Relaxed surfaces of Er2Pt9Ga3 (C2/c)

Miller indices refer to the conventional cell with roughly a = 7.7 Å, b = 13.3 Å, c = 18.2 Å, beta = 90.1°. A slab's termination, or an adsorbate's site, needn't be the most stable one. Unless it was free, the lattice is the bulk crystal's, which may come from another functional.

A (001) slab (8 Er, 12 Ga and 36 Pt atoms), relaxed in r2SCAN with the first 31 atoms held:
56
Lattice="7.6708 0 0 -3.8354 6.6516 0 0 0 33.437" pbc="T T F"
Pt 2.561 0.035 12.184
Pt -1.275 2.239 12.172
Pt 2.555 4.423 12.176
Er 5.152 0.02 13.749
Pt 0.45 0.801 13.726
Pt 0.449 3.677 13.745
Pt 2.931 2.235 13.772
Er 5.1 4.413 13.75
Pt 2.547 0.02 15.31
Pt -1.242 2.224 15.328
Pt 2.552 4.456 15.321
Ga 0 0 16.017
Ga 3.98 2.131 16.023
Ga -0.145 4.521 16.011
Pt 1.283 2.196 16.713
Pt 5.077 4.427 16.706
Pt 1.288 6.631 16.724
Er -1.265 2.238 18.284
Pt 3.386 2.975 18.289
Pt 0.904 4.417 18.262
Pt 3.385 5.851 18.307
Er -1.317 6.631 18.285
Pt 1.274 6.617 19.85
Pt 1.28 2.229 19.858
Pt 5.11 4.413 19.862
Ga -0.02 0.159 20.553
Ga 3.815 2.03 20.553
Ga -0.02 4.431 20.553
Pt 6.35 2.229 21.249
Pt 2.52 4.413 21.245
Pt -1.315 6.617 21.257
Pt -2.744 4.825 8.168
Pt 7.273 0.647 9.16
Pt 4.84 2.202 9.202
Er 2.619 0.136 9.278
Pt -0.444 3.592 9.25
Er 2.47 4.378 9.297
Pt 5.132 0.004 10.725
Pt 1.319 2.186 10.707
Pt -2.533 4.418 10.823
Ga 3.851 2.216 11.466
Ga 0.013 4.596 11.469
Ga 3.823 6.519 11.477
Er 1.27 2.249 22.817
Pt 4.244 2.986 22.832
Pt 4.238 5.856 22.827
Er 1.268 6.596 22.82
Pt -0.95 4.421 22.856
Pt 6.278 2.325 24.501
Pt 2.691 4.42 24.529
Pt -1.394 6.513 24.5
Ga 7.557 0.144 25.12
Ga 3.719 2.042 25.122
Ga 0.13 4.42 25.13
Pt 1.245 2.212 25.534
Pt 1.246 6.627 25.534
